Relaxed structures: P42/mnm SnO2(110) on Fm-3m BaF2(110)

4 cells of SnO2(110) on 3 of BaF2(110), with [001] along [001]; the film is strained by −2.9% and −4.0% in the plane and +1.7% along its normal. The learned potential PET-MAD placed the film on the substrate, for up to three pairs of terminations. DFT then relaxed up to 6 Å on each side of the interface, with the rest of the substrate held and the rest of the film rigid, and the same atoms of each slab alone.

The interface (27 Ba, 54 F, 96 O and 48 Sn atoms), relaxed in r2SCAN+rVV10:
225
Lattice="0 6.1552 0 -13.0572 0 0 0 0 53.76" pbc="T T F"
F -10.881 1.424 7.242
F -6.528 1.424 7.242
F -2.176 1.424 7.242
F -10.88 4.73 7.231
F -6.527 4.73 7.231
F -2.175 4.73 7.231
Ba -8.706 0 7.319
Ba -4.354 0 7.319
Ba -0.001 0 7.319
Ba -10.884 3.079 9.297
Ba -6.531 3.079 9.297
Ba -2.179 3.079 9.297
F -8.705 1.529 9.376
F -4.352 1.529 9.376
F 0 1.529 9.376
F -8.706 4.629 9.375
F -4.354 4.629 9.375
F -0.001 4.629 9.375
F -10.882 1.545 11.538
F -6.53 1.545 11.538
F -2.177 1.545 11.538
F -10.88 4.61 11.538
F -6.528 4.61 11.538
F -2.175 4.61 11.538
Ba -8.707 0.001 11.571
Ba -4.354 0.001 11.571
Ba -0.002 0.001 11.571
F -8.705 1.539 13.737
F -4.352 1.539 13.737
F 0 1.539 13.737
Ba -10.881 3.078 13.737
Ba -6.529 3.078 13.737
Ba -2.176 3.078 13.737
F -8.705 4.616 13.737
F -4.352 4.616 13.737
F 0 4.616 13.737
Ba -8.705 0 15.913
Ba -4.352 0 15.913
Ba 0 0 15.913
F -10.881 1.539 15.913
F -6.529 1.539 15.913
F -2.176 1.539 15.913
F -10.881 4.616 15.913
F -6.529 4.616 15.913
F -2.176 4.616 15.913
F -8.705 1.539 18.089
F -4.352 1.539 18.089
F 0 1.539 18.089
Ba -10.881 3.078 18.089
Ba -6.529 3.078 18.089
Ba -2.176 3.078 18.089
F -8.705 4.616 18.089
F -4.352 4.616 18.089
F 0 4.616 18.089
F -6.527 1.467 20.167
F -6.518 4.672 20.174
Ba -13.052 0.014 20.319
Ba -8.746 0.011 20.292
F -10.96 1.579 20.298
F -2.123 1.578 20.318
F -10.961 4.603 20.318
F -2.126 4.58 20.31
Ba -4.34 6.148 20.273
Ba -6.58 3.049 22.267
F -8.794 4.568 22.32
F -4.169 1.518 22.438
Ba -2.162 3.076 22.443
F -4.188 4.605 22.422
F -8.979 1.484 22.472
Ba -10.887 3.151 22.529
F -0.093 4.681 22.633
F -0.012 1.537 22.692
F -6.639 1.292 23.909
F -6.58 4.659 24.041
Ba -4.712 6.13 24.602
F -10.726 4.606 24.692
Ba -8.526 6.056 24.766
Ba -12.684 6.147 24.877
F -10.534 1.417 25.837
F -3.521 1.601 26.113
F -3.547 4.482 26.106
O -7.209 1.434 26.671
O -0.657 1.461 26.709
O -7.171 4.645 26.677
O -0.708 4.649 26.691
O -11.666 3.078 27.793
O -11.676 6.067 27.77
O -9.183 6.084 27.843
O -5.099 6.126 27.821
Sn -10.438 1.501 27.948
Sn -7.138 3.039 27.854
O -9.178 3.058 27.884
Sn -0.63 3.058 27.914
O -5.133 3.042 27.959
Sn -7.118 6.118 28.043
Sn -3.847 1.521 28.104
Sn -3.853 4.571 28.097
Sn -0.643 6.125 28.1
Sn -10.424 4.57 28.202
O -2.579 3.049 28.322
O -2.611 6.122 28.301
O -7.176 1.532 29.36
O -0.459 1.544 29.386
O -7.195 4.552 29.366
O -0.447 4.555 29.392
O -10.462 1.501 30.049
O -4.013 1.503 30.143
O -4.017 4.59 30.14
O -10.463 4.585 30.158
Sn -7.182 1.51 31.421
Sn -0.651 1.512 31.432
O -8.479 3.041 31.445
O -1.938 3.049 31.421
Sn -7.187 4.58 31.427
Sn -0.645 4.581 31.439
O -8.474 6.125 31.42
O -1.931 6.122 31.388
O -12.423 3.043 31.525
Sn -10.452 3.028 31.475
O -5.919 3.046 31.509
Sn -3.933 3.047 31.463
O -12.427 6.127 31.493
Sn -10.451 6.14 31.481
O -5.922 6.121 31.475
Sn -3.93 6.123 31.471
O -10.451 1.508 32.794
O -3.922 1.508 32.794
O -10.451 4.585 32.794
O -3.922 4.585 32.794
O -7.178 1.507 33.518
O -0.649 1.507 33.518
O -7.178 4.585 33.518
O -0.649 4.585 33.518
Sn -10.445 1.509 34.865
Sn -3.916 1.509 34.865
O -11.72 3.043 34.868
Sn -7.18 3.047 34.865
O -5.191 3.043 34.868
Sn -0.651 3.047 34.865
O -9.169 3.054 34.857
O -2.641 3.054 34.857
Sn -10.445 4.587 34.865
Sn -3.916 4.587 34.865
O -11.72 6.12 34.868
O -9.169 6.132 34.857
Sn -7.18 6.124 34.865
O -5.191 6.12 34.868
O -2.641 6.132 34.857
Sn -0.651 6.124 34.865
O -7.186 1.508 36.211
O -0.658 1.508 36.211
O -7.186 4.585 36.211
O -0.658 4.585 36.211
O -10.442 1.507 36.934
O -3.913 1.507 36.934
O -10.442 4.585 36.934
O -3.913 4.585 36.934
Sn -7.18 1.509 38.282
Sn -0.652 1.509 38.282
Sn -10.444 3.047 38.282
O -8.456 3.043 38.284
Sn -3.916 3.047 38.282
O -1.927 3.043 38.284
O -12.434 3.054 38.274
O -5.905 3.054 38.274
Sn -7.18 4.587 38.282
Sn -0.652 4.587 38.282
O -12.434 6.132 38.274
Sn -10.444 6.124 38.282
O -8.456 6.12 38.284
O -5.905 6.132 38.274
Sn -3.916 6.124 38.282
O -1.927 6.12 38.284
O -10.451 1.508 39.628
O -3.922 1.508 39.628
O -10.451 4.585 39.628
O -3.922 4.585 39.628
O -7.178 1.507 40.351
O -0.649 1.507 40.351
O -7.178 4.585 40.351
O -0.649 4.585 40.351
O -9.181 3.045 41.598
Sn -7.199 3.046 41.643
O -2.652 3.045 41.598
Sn -0.67 3.046 41.643
O -9.181 6.122 41.598
Sn -7.199 6.123 41.643
O -2.652 6.122 41.598
Sn -0.67 6.123 41.643
Sn -10.441 1.506 41.762
Sn -3.913 1.506 41.762
O -11.742 3.044 41.795
O -5.213 3.044 41.795
Sn -10.441 4.583 41.762
Sn -3.913 4.583 41.762
O -11.742 6.122 41.795
O -5.213 6.122 41.795
O -7.306 1.507 42.984
O -0.777 1.507 42.984
O -7.306 4.585 42.984
O -0.777 4.585 42.984
O -10.25 1.505 43.823
O -3.722 1.505 43.823
O -10.25 4.582 43.823
O -3.722 4.582 43.823
Sn -7.187 1.508 44.972
Sn -0.658 1.508 44.972
O -12.452 3.047 44.98
O -5.923 3.047 44.98
Sn -7.187 4.586 44.972
Sn -0.658 4.586 44.972
O -12.452 6.124 44.98
O -5.923 6.124 44.98
Sn -10.424 3.045 45.294
Sn -3.895 3.045 45.294
Sn -10.424 6.122 45.294
Sn -3.895 6.122 45.294
O -8.354 3.046 45.522
O -1.825 3.046 45.522
O -8.354 6.124 45.522
O -1.825 6.124 45.522
O -10.604 1.506 46.492
O -4.076 1.506 46.492
O -10.604 4.583 46.492
O -4.076 4.583 46.492

The strained slab of P42/mnm SnO2(110) alone (96 O and 48 Sn atoms), relaxed in r2SCAN+rVV10:
144
Lattice="0 6.1552 0 -13.0572 0 0 0 0 33.6" pbc="T T F"
O -7.006 1.533 6.881
O -0.477 1.533 6.881
O -7.006 4.611 6.881
O -0.477 4.611 6.882
O -9.286 3.072 7.848
O -2.757 3.072 7.848
O -9.286 6.149 7.848
O -2.757 6.149 7.848
Sn -7.212 3.072 8.076
Sn -0.684 3.072 8.076
Sn -7.213 6.15 8.076
Sn -0.684 6.15 8.076
Sn -10.454 1.533 8.405
Sn -3.925 1.533 8.405
O -11.716 3.072 8.426
O -5.188 3.072 8.426
Sn -10.454 4.61 8.405
Sn -3.925 4.611 8.405
O -11.716 6.149 8.426
O -5.188 6.149 8.426
O -7.4 1.533 9.551
O -0.872 1.533 9.551
O -7.4 4.611 9.551
O -0.872 4.611 9.551
O -10.323 1.533 10.387
O -3.794 1.533 10.386
O -10.323 4.61 10.387
O -3.794 4.61 10.386
Sn -7.199 1.532 11.608
Sn -0.67 1.532 11.608
O -12.422 3.071 11.579
O -5.893 3.071 11.579
Sn -7.199 4.61 11.608
Sn -0.67 4.61 11.608
O -12.422 6.149 11.579
O -5.893 6.149 11.579
Sn -10.439 3.071 11.732
Sn -3.91 3.071 11.732
Sn -10.439 6.149 11.732
Sn -3.91 6.149 11.732
O -8.459 3.071 11.778
O -1.931 3.071 11.778
O -8.459 6.149 11.778
O -1.931 6.149 11.778
O -10.46 1.533 13.023
O -3.932 1.533 13.023
O -10.46 4.61 13.023
O -3.932 4.61 13.023
O -7.187 1.532 13.746
O -0.659 1.532 13.746
O -7.187 4.609 13.746
O -0.659 4.609 13.746
O -9.179 0.002 15.086
O -2.65 0.002 15.086
Sn -10.454 1.534 15.094
Sn -3.926 1.534 15.094
O -11.73 3.068 15.096
O -9.179 3.079 15.086
Sn -7.19 3.072 15.094
O -5.201 3.068 15.096
O -2.65 3.079 15.086
Sn -0.661 3.072 15.094
Sn -10.454 4.612 15.094
Sn -3.926 4.612 15.094
O -11.73 6.145 15.096
Sn -7.19 6.149 15.094
O -5.201 6.145 15.096
Sn -0.661 6.149 15.094
O -7.196 1.533 16.44
O -0.668 1.533 16.44
O -7.196 4.61 16.44
O -0.668 4.61 16.44
O -10.452 1.532 17.163
O -3.923 1.532 17.163
O -10.452 4.609 17.163
O -3.923 4.609 17.163
O -12.443 0.002 18.502
O -5.915 0.002 18.502
Sn -7.19 1.534 18.51
Sn -0.661 1.534 18.51
O -12.443 3.079 18.502
Sn -10.454 3.072 18.511
O -8.466 3.068 18.513
O -5.915 3.079 18.502
Sn -3.925 3.072 18.511
O -1.937 3.068 18.513
Sn -7.19 4.612 18.51
Sn -0.661 4.612 18.51
Sn -10.454 6.149 18.511
O -8.466 6.145 18.513
Sn -3.925 6.149 18.511
O -1.937 6.145 18.513
O -10.46 1.533 19.856
O -3.932 1.533 19.856
O -10.46 4.61 19.856
O -3.932 4.61 19.856
O -7.187 1.532 20.579
O -0.659 1.532 20.579
O -7.187 4.609 20.579
O -0.659 4.609 20.579
O -9.191 3.07 21.826
O -2.662 3.07 21.826
O -9.191 6.147 21.826
O -2.662 6.147 21.826
Sn -7.209 3.071 21.871
Sn -0.68 3.071 21.871
Sn -7.209 6.148 21.871
Sn -0.68 6.148 21.871
Sn -10.451 1.531 21.99
Sn -3.923 1.531 21.99
O -11.752 3.069 22.023
O -5.223 3.069 22.023
Sn -10.451 4.608 21.99
Sn -3.923 4.608 21.99
O -11.752 6.147 22.023
O -5.223 6.147 22.023
O -7.315 1.532 23.213
O -0.787 1.532 23.213
O -7.315 4.61 23.213
O -0.787 4.61 23.213
O -10.26 1.53 24.051
O -3.732 1.53 24.051
O -10.26 4.607 24.051
O -3.732 4.607 24.051
Sn -7.197 1.533 25.201
Sn -0.668 1.533 25.201
O -12.462 3.072 25.209
O -5.933 3.072 25.209
Sn -7.197 4.611 25.201
Sn -0.668 4.611 25.201
O -12.462 6.149 25.209
O -5.933 6.149 25.209
Sn -10.433 3.07 25.523
Sn -3.905 3.07 25.523
Sn -10.433 6.147 25.523
Sn -3.905 6.147 25.523
O -8.363 3.071 25.751
O -1.835 3.071 25.751
O -8.363 6.149 25.751
O -1.835 6.149 25.751
O -10.614 1.531 26.72
O -4.085 1.531 26.72
O -10.614 4.608 26.72
O -4.085 4.608 26.72
